Relaxed structures: Pm-3m SrTiO3(100) on C2/m AlNbO4(001)

3 cells of SrTiO3(100) on 2 of AlNbO4(001), with [010] along [010]; the film is strained by +3.4% and −3.8% in the plane and +0.4% along its normal. The learned potential PET-MAD placed the film on the substrate, for up to three pairs of terminations. DFT then relaxed up to 6 Å on each side of the interface, with the rest of the substrate held and the rest of the film rigid, and the same atoms of each slab alone.

The interface (12 Al, 12 Nb, 93 O, 15 Sr and 15 Ti atoms), relaxed in r2SCAN+rVV10:
147
Lattice="3.7549 0 0 0 12.1071 0 0 0 50.4" pbc="T T F"
O 1.876 2.042 6.987
O 3.754 8.096 6.987
O 0 4.274 7.12
O 1.877 10.327 7.12
O 1.878 5.829 7.243
O 0 11.882 7.243
Al 1.878 3.841 7.368
Al 0.001 9.894 7.368
Nb 1.877 0.303 7.634
Nb 3.754 6.357 7.634
O 1.876 3.739 9.157
O 3.754 9.792 9.157
O 1.876 0.436 9.423
O 3.754 6.489 9.423
Nb 1.875 3.883 10.94
Nb 3.752 9.937 10.94
O 3.753 4.408 11.139
O 1.876 10.462 11.139
Al 1.877 0.291 11.273
Al 0 6.345 11.273
O 1.876 2.115 11.528
O 1.878 6.001 11.496
O 3.754 8.168 11.528
O 0.001 12.054 11.496
O 1.877 4.049 13.223
O 0 10.102 13.223
O 1.877 0.173 13.254
O 0 6.227 13.254
Al 1.877 5.876 13.464
Al 0 11.929 13.464
O 0 1.758 13.632
O 1.877 7.811 13.632
Nb 1.877 2.283 13.839
Nb 0 8.337 13.839
O 1.877 5.721 15.291
O 0 11.775 15.291
O 1.877 2.424 15.627
O 0 8.478 15.627
Nb 1.877 5.863 17.078
Nb 0 11.916 17.078
O 1.877 0.335 17.285
O 0 6.388 17.285
Al 1.877 2.27 17.453
Al 0 8.323 17.453
O 0 1.919 17.663
O 1.877 4.097 17.694
O 1.877 7.973 17.663
O 0 10.15 17.694
O 1.878 2.148 19.425
O 1.877 6.035 19.382
O 0 8.209 19.411
O 0 12.09 19.413
Al 0.001 1.802 19.634
Al 1.877 7.872 19.61
O 0 3.734 19.78
O 1.878 9.811 19.761
Nb 1.878 4.264 19.984
Nb 0.001 10.314 20.019
O 1.878 7.761 21.43
O 0.001 1.68 21.5
O 1.879 4.359 21.769
O 0.002 10.381 21.805
Nb 1.879 7.881 23.214
Nb 0.002 1.842 23.274
O 1.879 2.345 23.511
Al 1.88 4.345 23.6
O 1.879 9.897 23.595
O 1.88 6.126 23.716
Al 0.002 10.267 23.673
O 0.002 3.963 23.786
O 0.002 8.238 23.806
O 0.003 0.042 23.866
O 1.88 4.139 25.569
O 0.003 10.226 25.642
O 1.88 8.055 25.746
O 0.003 2.057 25.753
Ti 0.003 3.905 25.851
Ti 0.003 7.79 25.888
Ti 0 12.067 25.877
O 1.881 0.101 26.044
O 0.003 6.03 26.103
Sr 1.88 10.008 27.555
O 0.003 3.917 27.738
O 0.003 8.186 27.733
Sr 1.88 1.868 27.792
Sr 1.88 5.929 27.795
O 0.003 12.078 27.828
O 1.88 4.117 29.708
O 0.003 6.099 29.682
Ti 0.003 7.975 29.726
O 1.88 8.115 29.704
Ti 0.003 11.933 29.738
O 1.881 0.088 29.778
O 0.003 2.06 29.753
Ti 0.003 3.888 29.751
O 0.003 10.094 29.765
Sr 1.88 1.963 31.686
O 0.003 3.981 31.686
Sr 1.88 5.999 31.686
O 0.003 8.017 31.686
Sr 1.88 10.034 31.686
O 0.003 12.052 31.686
O 0.003 1.963 33.644
Ti 0.003 3.981 33.644
O 1.88 3.981 33.644
O 0.003 5.999 33.644
Ti 0.003 8.017 33.644
O 1.88 8.017 33.644
O 0.003 10.034 33.644
Ti 0.003 12.052 33.644
O 1.88 12.052 33.644
Sr 1.88 1.963 35.603
O 0.003 3.981 35.603
Sr 1.88 5.999 35.603
O 0.003 8.017 35.603
Sr 1.88 10.034 35.603
O 0.003 12.052 35.603
O 0.003 1.963 37.561
Ti 0.003 3.981 37.561
O 1.88 3.981 37.561
O 0.003 5.999 37.561
Ti 0.003 8.017 37.561
O 1.88 8.017 37.561
O 0.003 10.034 37.561
Ti 0.003 12.052 37.561
O 1.88 12.052 37.561
Sr 1.88 1.996 39.457
O 0.003 3.959 39.5
Sr 1.88 6.032 39.457
O 0.003 7.994 39.5
Sr 1.88 10.067 39.457
O 0.003 12.03 39.5
O 1.881 3.882 41.449
O 1.881 7.918 41.449
O 1.881 11.954 41.449
Ti 0.002 0.021 41.513
O 0.003 1.9 41.483
Ti 0.002 4.056 41.513
O 0.003 5.936 41.483
Ti 0.002 8.092 41.513
O 0.003 9.971 41.483
Sr 1.877 2.04 43.23
Sr 1.877 6.076 43.23
Sr 1.877 10.112 43.23
O 0.005 3.925 43.42
O 0.005 7.96 43.42
O 0.005 11.996 43.42

The strained slab of Pm-3m SrTiO3(100) alone (45 O, 15 Sr and 15 Ti atoms), relaxed in r2SCAN+rVV10:
75
Lattice="3.7549 0 0 0 12.1071 0 0 0 32" pbc="T T F"
O 1.882 0.07 7.133
O 1.882 4.105 7.133
O 1.882 8.141 7.132
O 0.004 2.085 7.4
Ti 0.004 3.869 7.365
O 0.004 6.12 7.4
Ti 0.004 7.904 7.365
O 0.004 10.156 7.4
Ti 0.004 11.94 7.365
Sr 1.881 1.883 9.133
Sr 1.881 5.919 9.133
Sr 1.881 9.955 9.133
O 0.004 0.006 9.219
O 0.004 4.042 9.219
O 0.004 8.078 9.218
O 1.881 0.087 11.179
O 0.003 2.06 11.187
Ti 0.003 3.894 11.193
O 1.881 4.122 11.179
O 0.003 6.096 11.187
Ti 0.003 7.93 11.193
O 1.881 8.158 11.179
O 0.003 10.131 11.187
Ti 0.003 11.966 11.193
Sr 1.88 1.966 13.135
O 0.003 3.984 13.135
Sr 1.88 6.002 13.135
O 0.003 8.02 13.135
Sr 1.88 10.038 13.135
O 0.003 12.056 13.135
O 0.003 1.966 15.093
Ti 0.003 3.984 15.093
O 1.88 3.984 15.093
O 0.003 6.002 15.093
Ti 0.003 8.02 15.093
O 1.88 8.02 15.093
O 0.003 10.038 15.093
Ti 0.003 12.056 15.093
O 1.88 12.056 15.093
Sr 1.88 1.966 17.052
O 0.003 3.984 17.052
Sr 1.88 6.002 17.052
O 0.003 8.02 17.052
Sr 1.88 10.038 17.052
O 0.003 12.056 17.052
O 0.003 1.966 19.01
Ti 0.003 3.984 19.01
O 1.88 3.984 19.01
O 0.003 6.002 19.01
Ti 0.003 8.02 19.01
O 1.88 8.02 19.01
O 0.003 10.038 19.01
Ti 0.003 12.056 19.01
O 1.88 12.056 19.01
Sr 1.88 1.999 20.906
O 0.004 3.962 20.949
Sr 1.88 6.035 20.906
O 0.004 7.998 20.949
Sr 1.88 10.071 20.906
O 0.004 12.033 20.949
O 0.003 1.903 22.931
O 1.881 3.886 22.898
O 0.003 5.939 22.931
O 1.881 7.921 22.898
O 0.003 9.975 22.931
O 1.881 11.957 22.898
Ti 0.002 0.024 22.962
Ti 0.002 4.06 22.962
Ti 0.002 8.095 22.962
Sr 1.878 2.044 24.679
Sr 1.878 6.08 24.679
Sr 1.878 10.115 24.679
O 0.005 3.928 24.869
O 0.005 7.964 24.869
O 0.005 11.999 24.869

The interface (12 Al, 12 Nb, 93 O, 15 Sr and 15 Ti atoms), relaxed in r2SCAN+rVV10:
147
Lattice="3.7549 0 0 0 12.1071 0 0 0 50.4" pbc="T T F"
O 1.876 2.042 6.808
O 3.754 8.096 6.808
O 0 4.274 6.941
O 1.877 10.327 6.941
O 1.878 5.829 7.064
O 0 11.882 7.064
Al 1.878 3.841 7.189
Al 0.001 9.894 7.189
Nb 1.877 0.303 7.455
Nb 3.754 6.357 7.455
O 1.876 3.739 8.978
O 3.754 9.792 8.978
O 1.876 0.436 9.244
O 3.754 6.489 9.244
Nb 1.875 3.883 10.761
Nb 3.752 9.937 10.761
O 3.753 4.408 10.96
O 1.876 10.462 10.96
Al 1.877 0.291 11.094
Al 0 6.345 11.094
O 1.876 2.115 11.349
O 1.878 6.001 11.318
O 3.754 8.168 11.349
O 0.001 12.054 11.318
O 1.877 4.049 13.044
O 0 10.102 13.044
O 1.877 0.173 13.075
O 0 6.227 13.075
Al 1.877 5.876 13.285
Al 0 11.929 13.285
O 0 1.758 13.454
O 1.877 7.811 13.454
Nb 1.877 2.283 13.66
Nb 0 8.337 13.66
O 1.877 5.721 15.112
O 0 11.775 15.112
O 1.877 2.424 15.448
O 0 8.478 15.448
Nb 1.877 5.863 16.899
Nb 0 11.916 16.899
O 1.877 0.335 17.106
O 0 6.388 17.106
Al 1.877 2.27 17.274
Al 0 8.323 17.274
O 0 1.919 17.484
O 1.877 4.097 17.516
O 1.877 7.973 17.484
O 0 10.15 17.516
O 1.877 6.038 19.126
O 0.001 8.213 19.238
O 1.877 2.135 19.286
O 0 12.083 19.341
Al 1.878 7.88 19.398
Al 0 1.783 19.598
O 0 3.716 19.592
Nb 1.877 4.26 19.692
O 1.878 9.797 19.67
Nb 0 10.313 19.965
O 1.878 7.628 21.199
O 0.001 1.759 21.509
O 1.878 4.525 21.452
O 0.002 10.352 21.754
Nb 1.878 7.818 22.96
Al 1.877 4.392 23.157
Nb 0.001 1.895 23.332
O 0 4.049 23.53
O 0.002 8.213 23.492
O 1.878 2.486 23.558
O 1.879 6.119 23.718
O 1.877 9.776 23.706
O 0.001 0.062 23.849
Al 0.001 10.239 23.791
O 0.003 2.119 25.719
O 0.003 10.153 25.687
Sr 1.88 0.173 25.87
O 0.004 6.263 26.016
Sr 1.884 4.434 26.061
Sr 1.882 8.303 26.078
O 0.004 0.104 27.72
O 1.881 2.086 27.726
Ti 0.003 2.26 27.663
O 1.881 10.212 27.711
O 0.004 4.131 27.78
Ti 0.004 6.351 27.823
Ti 0.003 10.355 27.795
O 1.882 6.155 27.95
O 0.004 8.249 27.883
O 0.004 2.159 29.729
O 0.004 10.309 29.722
Sr 1.881 0.277 29.765
Sr 1.882 4.238 29.797
O 0.004 6.22 29.822
Sr 1.882 8.255 29.825
O 0.004 0.195 31.709
Ti 0.004 2.212 31.709
O 1.882 2.212 31.709
O 0.004 4.23 31.709
Ti 0.004 6.248 31.709
O 1.882 6.248 31.709
O 0.004 8.266 31.709
Ti 0.004 10.284 31.709
O 1.882 10.284 31.709
Sr 1.882 0.195 33.667
O 0.004 2.212 33.667
Sr 1.882 4.23 33.667
O 0.004 6.248 33.667
Sr 1.882 8.266 33.667
O 0.004 10.284 33.667
O 0.004 0.195 35.625
Ti 0.004 2.212 35.625
O 1.882 2.212 35.625
O 0.004 4.23 35.625
Ti 0.004 6.248 35.625
O 1.882 6.248 35.625
O 0.004 8.266 35.625
Ti 0.004 10.284 35.625
O 1.882 10.284 35.625
Sr 1.882 0.195 37.584
O 0.004 2.212 37.584
Sr 1.882 4.23 37.584
O 0.004 6.248 37.584
Sr 1.882 8.266 37.584
O 0.004 10.284 37.584
O 0.006 0.291 39.53
Ti 0.004 2.121 39.521
O 1.883 2.357 39.538
O 0.006 4.327 39.53
Ti 0.004 6.157 39.521
O 1.883 6.393 39.538
O 0.006 8.363 39.53
Ti 0.004 10.192 39.521
O 1.883 10.428 39.538
O 0.005 2.269 41.494
O 0.005 6.305 41.494
O 0.005 10.34 41.494
Sr 1.883 0.105 41.576
Sr 1.883 4.141 41.576
Sr 1.883 8.177 41.576
O 0.008 0.307 43.321
Ti 0.005 2.092 43.347
O 0.008 4.343 43.321
Ti 0.005 6.128 43.347
O 0.008 8.379 43.321
Ti 0.005 10.164 43.347
O 1.885 2.327 43.589
O 1.885 6.363 43.589
O 1.885 10.399 43.589

The strained slab of Pm-3m SrTiO3(100) alone (45 O, 15 Sr and 15 Ti atoms), relaxed in r2SCAN+rVV10:
75
Lattice="3.7549 0 0 0 12.1071 0 0 0 32" pbc="T T F"
O 0.008 2.284 7.124
O 0.008 6.321 7.124
O 0.008 10.357 7.124
Sr 1.885 0.151 7.32
Sr 1.885 4.182 7.32
Sr 1.885 8.219 7.32
Ti 0.008 2.164 9.037
Ti 0.008 6.2 9.035
Ti 0.008 10.236 9.035
O 0.008 0.279 9.073
O 1.885 2.33 9.092
O 0.008 4.315 9.072
O 1.885 6.366 9.092
O 0.008 8.351 9.073
O 1.885 10.402 9.092
O 0.008 2.257 11.043
O 0.008 6.292 11.044
O 0.008 10.328 11.044
Sr 1.885 0.188 11.09
Sr 1.885 4.227 11.09
Sr 1.885 8.262 11.089
O 0.008 0.22 12.989
Ti 0.008 2.237 12.989
O 1.885 2.237 12.989
O 0.008 4.255 12.989
Ti 0.008 6.273 12.989
O 1.885 6.273 12.989
O 0.008 8.291 12.989
Ti 0.008 10.309 12.989
O 1.885 10.309 12.989
Sr 1.885 0.22 14.947
O 0.008 2.237 14.947
Sr 1.885 4.255 14.947
O 0.008 6.273 14.947
Sr 1.885 8.291 14.947
O 0.008 10.309 14.947
O 0.008 0.22 16.906
Ti 0.008 2.237 16.906
O 1.885 2.237 16.906
O 0.008 4.255 16.906
Ti 0.008 6.273 16.906
O 1.885 6.273 16.906
O 0.008 8.291 16.906
Ti 0.008 10.309 16.906
O 1.885 10.309 16.906
Sr 1.885 0.22 18.864
O 0.008 2.237 18.864
Sr 1.885 4.255 18.864
O 0.008 6.273 18.864
Sr 1.885 8.291 18.864
O 0.008 10.309 18.864
O 0.01 0.316 20.81
Ti 0.008 2.146 20.801
O 1.886 2.382 20.818
O 0.01 4.352 20.81
Ti 0.008 6.182 20.801
O 1.886 6.418 20.818
O 0.01 8.387 20.81
Ti 0.008 10.217 20.801
O 1.886 10.453 20.818
O 0.008 2.294 22.774
O 0.008 6.33 22.774
O 0.008 10.365 22.774
Sr 1.887 0.13 22.856
Sr 1.887 4.166 22.856
Sr 1.887 8.202 22.856
O 0.011 0.332 24.601
Ti 0.009 2.117 24.627
O 0.011 4.368 24.601
Ti 0.009 6.153 24.627
O 0.011 8.404 24.601
Ti 0.009 10.189 24.627
O 1.889 2.352 24.869
O 1.889 6.388 24.869
O 1.889 10.424 24.869
